Relaxed point defects in Se3Ge4Te (P3m1)

Each is one defect in a periodic cell, named by the atoms that it adds and removes. Nearby atoms may have rearranged, and its site needn't be the most stable one. Unless it was free, the lattice is the bulk crystal's, which may come from another functional.

One Se vacancy (Ge28Se20Te7, charge -2), relaxed in r2SCAN+rVV10:
55
Lattice="7.6436 6.6196 0 -1.9109 9.9293 0 0 0 15.7394" pbc="T T T"
Ge 0.056 4.364 1.273
Ge 3.873 4.361 1.272
Ge 1.964 7.679 1.257
Ge 5.787 7.674 1.278
Ge 0.05 10.981 1.285
Ge 3.875 10.977 1.273
Ge 5.787 14.29 1.265
Ge 0.009 0.101 3.2
Ge 1.911 3.424 3.201
Ge 0.011 6.731 3.168
Ge 3.826 6.729 3.192
Ge 1.919 10.038 3.196
Ge 5.732 10.024 3.195
Ge 3.823 13.351 3.177
Te 1.947 12.211 4.75
Te 5.772 12.217 4.735
Te 0.039 2.279 4.76
Te 1.934 5.61 4.754
Te 5.758 5.586 4.753
Te 0.039 8.883 4.757
Te 3.852 8.887 4.773
Se 3.699 4.388 7.852
Se -0.048 4.492 7.907
Se -0.009 10.997 7.891
Se 1.888 7.732 8.027
Se 5.845 7.751 7.986
Se 3.756 11.024 8.01
Se 5.655 14.353 7.959
Ge -0.043 2.31 9.204
Ge -0.021 8.8 9.185
Ge 1.843 12.286 9.171
Ge 5.687 12.168 9.278
Ge 1.962 5.144 9.438
Ge 6.143 5.91 9.561
Ge 3.313 9.021 9.593
Ge 3.874 6.533 10.991
Ge 5.765 9.784 11.148
Ge -0.022 6.518 11.235
Ge 3.734 13.074 11.206
Ge 1.932 3.017 11.327
Ge 1.619 9.964 11.391
Ge -1.651 9.854 11.492
Se 3.797 4.421 12.437
Se -0.045 4.318 12.485
Se 5.711 7.619 12.451
Se 1.897 7.661 12.476
Se 3.733 10.92 12.513
Se 5.665 14.16 12.53
Se 0.032 2.198 15.69
Se 1.916 5.518 15.683
Se 5.744 5.518 15.693
Se 0.018 8.844 15.676
Se 3.85 8.832 15.682
Se 1.917 12.137 15.687
Se 5.746 12.13 15.69

One Te vacancy (Ge28Se21Te6, charge -2), loosely relaxed in r2SCAN+rVV10:
55
Lattice="7.6436 6.6196 0 -1.9109 9.9293 0 0 0 15.7394" pbc="T T T"
Se 5.723 12.136 0.021
Ge 0.038 4.377 1.128
Ge 5.795 7.516 1.121
Ge 0.05 10.924 1.097
Ge 1.923 7.667 1.206
Ge 5.681 14.526 1.306
Ge 3.543 4.074 1.409
Ge 4.359 10.756 1.639
Ge 1.955 10.14 3
Ge 3.818 13.361 3.045
Ge 0.059 0.474 3.097
Ge 3.877 6.766 3.122
Ge -0.008 6.781 3.176
Ge 1.561 3.25 3.338
Ge 6.162 9.791 3.342
Te 5.842 5.666 4.592
Te 0.036 9.041 4.606
Te 1.894 12.264 4.627
Te 1.926 5.615 4.662
Te 3.924 8.937 4.667
Te 5.767 12.193 4.686
Se -0.021 4.403 7.998
Se 3.799 4.418 8.013
Se 1.904 7.719 7.996
Se 5.721 7.732 8.001
Se -0.037 11.045 8.003
Se 3.797 11.027 8.001
Se 5.715 14.336 7.991
Ge 1.841 5.549 9.34
Ge 5.666 5.558 9.342
Ge -0.06 8.853 9.332
Ge 3.774 8.86 9.337
Ge 1.842 12.171 9.343
Ge 5.665 12.174 9.33
Ge -0.049 2.245 9.354
Ge 1.914 3.238 11.292
Ge 0.005 6.547 11.279
Ge 3.847 6.534 11.274
Ge -1.89 9.839 11.289
Ge 5.729 9.844 11.289
Ge 1.907 9.851 11.282
Ge 3.812 13.158 11.284
Se -0.043 4.375 12.612
Se 3.802 4.36 12.613
Se 1.866 7.673 12.612
Se 5.692 7.665 12.612
Se -0.03 10.978 12.61
Se 3.786 10.977 12.622
Se 5.682 14.276 12.614
Se -0.004 2.222 15.521
Se 0.013 8.736 15.539
Se 5.667 5.41 15.611
Se 1.96 5.502 15.618
Se 1.812 12.102 15.624
Se 3.91 8.83 15.725

One Te vacancy (Ge28Se21Te6, charge -1, atomic moments summing to 0.6 μB), relaxed in r2SCAN+rVV10:
55
Lattice="7.6436 6.6196 0 -1.9109 9.9293 0 0 0 15.7394" pbc="T T T"
Se 5.718 12.151 0.009
Ge 0.037 4.401 1.128
Ge 0.081 10.958 1.132
Ge 5.784 7.566 1.163
Ge 1.933 7.665 1.217
Ge 3.64 4.154 1.325
Ge 5.719 14.457 1.283
Ge 4.289 10.78 1.614
Ge 1.948 10.106 3.026
Ge 0.071 0.417 3.146
Ge 3.792 13.356 3.115
Ge 1.648 3.269 3.217
Ge 3.87 6.726 3.156
Ge -0.021 6.753 3.161
Ge 6.104 9.82 3.288
Te 5.841 5.661 4.649
Te 0.035 9.002 4.632
Te 1.863 12.238 4.649
Te 1.891 5.544 4.654
Te 3.916 8.919 4.669
Te 5.769 12.162 4.681
Se -0.025 4.404 7.999
Se 3.801 4.418 8.006
Se 1.886 7.725 7.996
Se 5.718 7.733 7.999
Se -0.034 11.047 8
Se 3.791 11.036 8.001
Se 5.714 14.346 7.994
Ge 1.849 5.561 9.335
Ge 5.674 5.566 9.335
Ge -0.062 8.872 9.332
Ge 3.763 8.871 9.332
Ge 1.846 12.18 9.34
Ge 5.673 12.18 9.329
Ge -0.058 2.255 9.352
Ge 1.912 3.224 11.289
Ge 0.003 6.534 11.273
Ge 3.832 6.527 11.271
Ge 1.916 9.849 11.279
Ge 5.73 9.838 11.283
Ge 3.816 13.152 11.279
Ge 5.741 16.461 11.283
Se -0.04 4.369 12.607
Se 3.794 4.36 12.608
Se 1.883 7.672 12.6
Se 5.692 7.666 12.609
Se -0.036 10.978 12.611
Se 3.787 10.98 12.616
Se 5.696 14.283 12.603
Se -0.03 2.226 15.558
Se 5.689 5.433 15.638
Se 1.952 5.515 15.596
Se 0.021 8.773 15.586
Se 1.84 12.115 15.613
Se 3.902 8.827 15.729

One Ge vacancy (Ge27Se21Te7, charge -2), relaxed in r2SCAN+rVV10:
55
Lattice="7.6436 6.6196 0 -1.9109 9.9293 0 0 0 15.7394" pbc="T T T"
Ge 5.783 7.665 1.247
Ge 5.784 14.282 1.246
Ge 0.049 4.353 1.251
Ge 3.873 4.353 1.259
Ge 1.955 7.668 1.254
Ge 0.053 10.977 1.256
Ge 3.874 10.977 1.272
Ge -0.003 0.103 3.162
Ge 1.911 3.404 3.153
Ge -0.004 6.722 3.156
Ge 3.82 6.723 3.161
Ge 1.914 10.032 3.171
Ge 5.731 10.027 3.158
Ge 3.824 13.338 3.155
Te 0.029 2.272 4.72
Te 1.938 5.572 4.715
Te 5.758 5.578 4.719
Te 0.022 8.892 4.722
Te 3.856 8.892 4.733
Te 1.946 12.208 4.724
Te 5.763 12.193 4.72
Se -0.012 4.381 7.98
Se 3.82 4.441 8.006
Se 1.872 7.723 7.969
Se 5.712 7.726 7.973
Se 0.01 11.042 7.961
Se 3.818 11.034 7.951
Se 5.709 14.318 7.969
Ge -0.008 8.846 9.328
Ge 3.794 8.859 9.295
Ge 1.872 12.17 9.31
Ge 5.678 12.189 9.302
Ge -0.022 2.263 9.352
Ge 5.652 5.531 9.369
Ge 1.843 5.555 9.354
Ge 1.957 3.167 11.266
Ge -0.107 6.532 11.3
Ge 3.851 6.626 11.296
Ge 5.721 9.752 11.289
Ge 1.848 9.924 11.28
Ge 3.907 13.186 11.263
Se 3.826 4.406 12.545
Se 0.034 11.032 12.523
Se 3.792 10.978 12.541
Se 5.704 14.243 12.514
Se -0.017 4.309 12.569
Se 1.812 7.685 12.567
Se 5.63 7.688 12.586
Se 0.019 2.195 15.67
Se 1.921 5.513 15.668
Se 5.743 5.507 15.67
Se 0.01 8.826 15.669
Se 3.829 8.827 15.686
Se 1.932 12.134 15.682
Se 5.741 12.122 15.674

One interstitial Se atom (Ge28Se22Te7, charge -2), loosely relaxed in r2SCAN+rVV10:
57
Lattice="7.6436 6.6196 0 -1.9109 9.9293 0 0 0 15.7394" pbc="T T T"
Se 1.908 5.471 0.021
Se 5.756 5.684 0.036
Se 3.708 8.838 -0.001
Se 5.838 12.212 0.111
Ge 3.948 4.357 1.182
Ge 1.774 7.778 1.204
Ge 3.806 11.139 1.247
Ge 5.83 14.442 1.286
Ge 0.039 4.367 1.37
Ge 5.641 7.807 1.418
Se 0.306 11.11 1.955
Ge 0.127 0.152 3.18
Ge 2.016 3.45 3.284
Ge 3.837 13.328 3.277
Ge 0.05 6.696 3.361
Ge 2.108 9.896 3.441
Ge 5.767 9.956 3.404
Ge 3.812 6.761 3.47
Te 5.774 5.561 4.839
Te 5.754 12.215 4.844
Te 0.135 2.299 4.864
Te 0.024 8.885 4.896
Te 2.015 12.2 4.901
Te 1.916 5.652 5.03
Te 4.049 8.832 5.158
Se 0.027 4.408 8.013
Se 3.844 4.421 7.996
Se 1.943 7.727 8.003
Se 5.79 7.7 8.016
Se 0.012 11.029 7.998
Se 3.868 11.038 8.02
Se 5.768 14.331 7.994
Ge -0.004 2.261 9.345
Ge 1.91 5.575 9.335
Ge 5.724 5.551 9.337
Ge -0.01 8.87 9.33
Ge 3.832 8.865 9.335
Ge 1.903 12.196 9.325
Ge 5.723 12.186 9.351
Ge 1.948 3.257 11.171
Ge 0.05 6.513 11.244
Ge 3.864 6.518 11.21
Ge 1.991 9.779 11.171
Ge 5.773 9.812 11.237
Ge 3.869 13.136 11.217
Ge 5.725 16.39 11.184
Se 0.007 10.958 12.368
Se 3.803 4.382 12.539
Se 3.832 10.954 12.547
Se 0.013 4.353 12.564
Se 5.732 7.643 12.557
Se 1.93 7.674 12.57
Se 5.697 14.262 12.572
Se -0.092 8.522 15.311
Ge -0.001 11.209 15.304
Se 2.524 12.437 15.289
Se 7.126 9.041 15.572

One interstitial Se atom (Ge28Se22Te7, charge -1, atomic moments summing to 0.7 μB), loosely relaxed in r2SCAN+rVV10:
57
Lattice="7.6436 6.6196 0 -1.9109 9.9293 0 0 0 15.7394" pbc="T T T"
Se 1.938 5.459 0.001
Se 5.768 5.676 0.029
Se 3.716 8.837 0.001
Se 5.841 12.208 0.098
Ge 3.953 4.394 1.234
Ge 1.815 7.739 1.23
Ge 0.052 4.373 1.345
Ge 3.849 11.121 1.281
Ge 5.826 14.435 1.298
Ge 5.665 7.815 1.387
Se 0.196 11.127 1.96
Ge 0.076 0.159 3.207
Ge 1.992 3.452 3.302
Ge 0.05 6.709 3.341
Ge 3.84 13.339 3.286
Ge 2.062 9.936 3.352
Ge 5.782 9.963 3.401
Ge 3.835 6.746 3.463
Te 5.761 12.223 4.829
Te 0.124 2.305 4.889
Te 5.752 5.543 4.879
Te 0.023 8.898 4.854
Te 2.006 12.2 4.874
Te 1.915 5.682 4.998
Te 4.005 8.866 5.087
Se 0.022 4.416 8.016
Se 3.837 4.416 7.992
Se 1.94 7.722 8.007
Se 5.778 7.707 8.002
Se 0.021 11.03 7.999
Se 3.866 11.032 8.016
Se 5.763 14.328 7.997
Ge -0.009 2.257 9.334
Ge 1.908 5.565 9.337
Ge 5.719 5.553 9.325
Ge -0.008 8.87 9.328
Ge 3.826 8.861 9.333
Ge 1.906 12.19 9.326
Ge 5.721 12.183 9.351
Ge 1.953 3.261 11.173
Ge 0.052 6.517 11.25
Ge 3.871 6.52 11.224
Ge 1.993 9.783 11.179
Ge 5.778 9.811 11.242
Ge 3.869 13.127 11.238
Ge 5.728 16.387 11.178
Se 0.007 10.955 12.365
Se 3.808 4.365 12.55
Se 0.017 4.35 12.564
Se 5.745 7.639 12.56
Se 1.939 7.669 12.572
Se 3.833 10.949 12.558
Se 5.712 14.267 12.578
Ge 0.023 11.182 15.295
Se -0.051 8.472 15.366
Se 2.501 12.441 15.386
Se 7.149 9.056 15.536

One interstitial Te atom (Ge28Se21Te8, charge -2), loosely relaxed in r2SCAN+rVV10:
57
Lattice="7.6436 6.6196 0 -1.9109 9.9293 0 0 0 15.7394" pbc="T T T"
Se 5.636 5.47 0.15
Se 3.802 8.8 0.129
Se 5.716 12.124 0.121
Se 1.881 5.515 0.172
Se 0.075 8.789 0.201
Se 1.874 12.121 0.155
Se 0.005 2.317 0.262
Ge 3.838 10.962 1.447
Ge 3.822 4.331 1.501
Ge 1.979 7.657 1.531
Ge 5.746 7.673 1.472
Ge 0.058 10.965 1.536
Ge 5.715 14.251 1.463
Ge 0.024 4.468 1.559
Ge 1.889 3.389 3.303
Ge -0.021 6.675 3.287
Ge 3.769 6.678 3.316
Ge 7.61 6.681 3.322
Ge 1.886 9.962 3.34
Ge 5.689 9.995 3.318
Ge 3.77 13.32 3.319
Te -0.007 2.251 4.86
Te 5.751 5.537 4.902
Te 1.906 5.558 4.9
Te 3.859 8.835 4.906
Te -0.007 8.858 4.895
Te 1.886 12.151 4.881
Te 5.741 12.195 4.853
Se 3.852 11.048 7.748
Se 0.011 4.386 7.826
Se 3.891 4.47 7.834
Se 1.867 7.742 7.839
Se -0.041 11.002 7.842
Se 5.823 7.713 7.851
Se 5.741 14.373 7.917
Ge 3.799 8.875 9.096
Ge 1.919 12.208 9.097
Ge 5.683 12.163 9.137
Ge 0.008 2.278 9.209
Ge 1.855 5.564 9.164
Ge 5.663 5.617 9.249
Ge -0.023 8.884 9.233
Ge 3.837 13.08 10.94
Ge 2.072 3.298 10.958
Ge -0.007 6.421 11.009
Ge 3.711 6.63 10.962
Ge 2.022 9.884 10.977
Ge 5.758 9.882 10.996
Ge 5.748 16.44 11.422
Se 0.053 4.276 12.349
Se 3.833 4.496 12.291
Se 1.734 7.702 12.328
Se 5.336 7.818 12.322
Se 3.888 11 12.316
Se 0.444 11.212 12.291
Se 5.665 13.994 12.307
Te 0.099 0.099 14.002

One interstitial Ge atom (Ge29Se21Te7, charge +2), loosely relaxed in r2SCAN+rVV10:
57
Lattice="7.6436 6.6196 0 -1.9109 9.9293 0 0 0 15.7394" pbc="T T T"
Se -0.023 2.216 0.045
Se 1.94 5.507 0.006
Ge 3.761 4.239 1.335
Ge 0.025 4.541 1.337
Ge 5.742 7.658 1.349
Ge 0.049 10.95 1.312
Ge 3.843 10.957 1.286
Ge 5.745 14.243 1.297
Ge 2.105 7.599 1.387
Ge 1.93 3.376 3.229
Ge -0.037 6.667 3.227
Ge 7.629 6.681 3.207
Ge 1.907 10 3.224
Ge 5.712 10.003 3.212
Ge 3.816 13.291 3.236
Ge 3.816 6.69 3.259
Te 0.012 2.246 4.729
Te 0.016 8.863 4.742
Te 5.764 5.54 4.77
Te 1.926 5.554 4.759
Te 3.837 8.883 4.77
Te 1.929 12.175 4.786
Te 5.745 12.165 4.791
Se 3.85 4.458 7.945
Se 1.977 7.771 7.939
Se 5.786 7.804 7.949
Se 5.782 14.39 7.943
Se 0.046 4.491 7.963
Se 0.059 11.099 7.959
Se 3.869 11.102 7.974
Ge 5.76 5.608 9.24
Ge 0.015 2.319 9.271
Ge 1.953 5.612 9.261
Ge 0.038 8.915 9.251
Ge 3.842 8.923 9.271
Ge 1.914 12.222 9.29
Ge 5.75 12.233 9.299
Ge -1.847 9.894 11.063
Ge 3.853 6.543 11.23
Ge 0.137 6.587 11.241
Ge 2.038 9.862 11.222
Ge 5.829 9.987 11.233
Ge 3.8 13.181 11.243
Ge 1.962 3.323 11.266
Se 5.796 7.737 12.485
Se 0.003 10.999 12.512
Se 5.76 14.377 12.472
Se 0.035 4.438 12.6
Se 3.832 4.413 12.602
Se 1.991 7.718 12.579
Se 3.851 11.029 12.581
Ge -1.891 9.927 14.305
Se 5.692 5.507 15.727
Se 0.028 8.788 15.711
Se 3.826 8.78 15.732
Se 1.888 12.092 15.701
Se 5.735 12.122 15.691

Ge in place of one Se atom (Ge29Se20Te7, charge -2), loosely relaxed in r2SCAN+rVV10:
56
Lattice="7.6436 6.6196 0 -1.9109 9.9293 0 0 0 15.7394" pbc="T T T"
Se 0.037 2.198 0.014
Se 3.862 8.825 -0.001
Se 1.923 12.132 0.003
Ge 3.885 4.345 1.317
Ge 0.071 4.371 1.327
Ge 1.952 7.663 1.307
Ge 5.796 7.678 1.328
Ge 0.072 10.975 1.34
Ge 3.912 10.964 1.339
Ge 5.773 14.278 1.311
Ge 0.014 6.741 3.196
Ge 3.837 6.72 3.217
Ge 5.765 10.007 3.205
Ge 3.837 13.338 3.205
Ge 0.03 0.12 3.288
Ge 1.922 3.401 3.257
Ge 1.921 10.039 3.259
Te 5.778 12.195 4.742
Te 1.941 5.601 4.774
Te 5.767 5.57 4.783
Te 0.054 8.878 4.825
Te 3.884 8.892 4.782
Te 1.985 12.221 4.803
Te 0.048 2.295 4.851
Ge -0.046 11.041 7.687
Se -0.039 4.463 7.966
Se 3.786 4.461 7.953
Se 1.916 7.713 7.969
Se 5.682 7.725 7.956
Se 3.829 11.029 7.973
Se 5.679 14.319 7.96
Ge 1.727 12.127 9.146
Ge 0.066 2.186 9.157
Ge -0.068 9.012 9.188
Ge 1.85 5.578 9.306
Ge 5.662 5.581 9.289
Ge 3.753 8.882 9.307
Ge 5.673 12.201 9.32
Ge 5.861 9.773 11.1
Ge 3.697 13.049 11.105
Ge 1.893 3.214 11.168
Ge 3.826 6.539 11.228
Ge -0.046 6.572 11.188
Ge -1.876 9.783 11.169
Ge 1.892 9.825 11.173
Se -0.038 4.348 12.515
Se 3.758 4.351 12.517
Se 1.867 7.679 12.54
Se 5.709 7.667 12.526
Se -0.054 10.979 12.512
Se 3.744 10.971 12.478
Se 5.688 14.286 12.515
Se 1.929 5.509 15.725
Se 5.744 5.511 15.735
Se 0.027 8.829 15.733
Se 5.757 12.128 15.729

Ge in place of one Se atom (Ge29Se20Te7, charge -1, atomic moments summing to 0.6 μB), loosely relaxed in r2SCAN+rVV10:
56
Lattice="7.6436 6.6196 0 -1.9109 9.9293 0 0 0 15.7394" pbc="T T T"
Ge 0.066 4.372 1.293
Ge 3.884 4.366 1.283
Ge 1.966 7.68 1.282
Ge 5.795 7.684 1.29
Ge 0.074 10.988 1.298
Ge 3.9 10.984 1.288
Ge 5.787 14.297 1.283
Ge 0.026 0.114 3.228
Ge 1.925 3.413 3.22
Ge 0.019 6.743 3.183
Ge 3.838 6.73 3.198
Ge 1.928 10.039 3.221
Ge 5.754 10.025 3.186
Ge 3.831 13.343 3.184
Te 5.779 12.21 4.728
Te 0.044 2.287 4.782
Te 1.946 5.6 4.755
Te 5.774 5.586 4.752
Te 0.049 8.901 4.778
Te 3.875 8.899 4.763
Te 1.959 12.215 4.775
Ge -0.045 11.031 7.733
Se -0.053 4.434 7.981
Se 3.794 4.442 7.97
Se 1.9 7.708 7.975
Se 5.681 7.719 7.967
Se 3.815 11.022 7.979
Se 5.679 14.303 7.979
Ge 0.07 2.16 9.177
Ge -0.075 8.975 9.186
Ge 1.744 12.106 9.157
Ge 1.86 5.553 9.295
Ge 5.673 5.558 9.295
Ge 3.758 8.851 9.3
Ge 5.675 12.161 9.316
Ge 1.879 3.221 11.221
Ge -0.055 6.593 11.23
Ge 1.898 9.832 11.233
Ge 5.835 9.8 11.173
Ge 3.7 13.068 11.172
Ge 5.746 16.416 11.233
Ge 3.814 6.54 11.274
Se 3.761 10.959 12.54
Se 3.77 4.348 12.57
Se -0.027 4.36 12.565
Se 1.872 7.657 12.587
Se 5.703 7.66 12.575
Se -0.047 10.975 12.556
Se 5.685 14.274 12.569
Se 0.039 2.207 15.716
Se 1.934 5.52 15.706
Se 5.755 5.521 15.706
Se 0.035 8.833 15.705
Se 3.859 8.83 15.704
Se 1.933 12.142 15.705
Se 5.768 12.14 15.703

Ge in place of one Te atom (Ge29Se21Te6, charge -1, atomic moments summing to 0.7 μB), relaxed in r2SCAN+rVV10:
56
Lattice="7.6436 6.6196 0 -1.9109 9.9293 0 0 0 15.7394" pbc="T T T"
Ge 0.035 4.374 1.227
Ge 5.803 7.639 1.215
Ge 1.966 7.679 1.206
Ge 0.055 10.983 1.232
Ge 3.745 4.276 1.331
Ge 4.004 10.946 1.332
Ge 5.737 14.387 1.263
Ge 3.834 13.326 3.148
Ge 0.011 0.278 3.239
Ge 0.007 6.73 3.154
Ge 3.842 6.719 3.154
Ge 5.925 9.917 3.248
Ge 1.933 10.031 3.152
Ge 1.76 3.316 3.263
Ge 0.037 2.276 4.736
Te 1.936 5.589 4.682
Te 5.783 5.584 4.682
Te 0.03 8.915 4.684
Te 3.884 8.903 4.694
Te 1.934 12.213 4.694
Te 5.768 12.191 4.692
Se -0.023 4.413 7.97
Se 3.802 4.416 7.983
Se 1.887 7.726 7.987
Se 5.711 7.722 7.971
Se -0.025 11.035 7.973
Se 3.798 11.029 7.984
Se 5.711 14.344 7.989
Ge -0.055 2.251 9.3
Ge 1.849 5.557 9.313
Ge 5.669 5.568 9.319
Ge -0.057 8.873 9.319
Ge 3.771 8.865 9.318
Ge 1.852 12.181 9.313
Ge 5.677 12.179 9.316
Ge 1.913 3.219 11.253
Ge 0 6.528 11.252
Ge 3.826 6.517 11.259
Ge 1.916 9.836 11.256
Ge 5.736 9.832 11.256
Ge 3.825 13.142 11.251
Ge 5.736 16.451 11.258
Se 3.786 4.348 12.587
Se -0.036 4.357 12.582
Se 1.874 7.663 12.583
Se 5.699 7.658 12.586
Se -0.033 10.978 12.583
Se 3.793 10.976 12.585
Se 5.699 14.279 12.586
Se 0.028 2.206 15.63
Se 1.932 5.503 15.644
Se 0.021 8.817 15.64
Se 5.738 5.499 15.654
Se 3.861 8.827 15.651
Se 1.931 12.111 15.695
Se 5.769 12.148 15.672
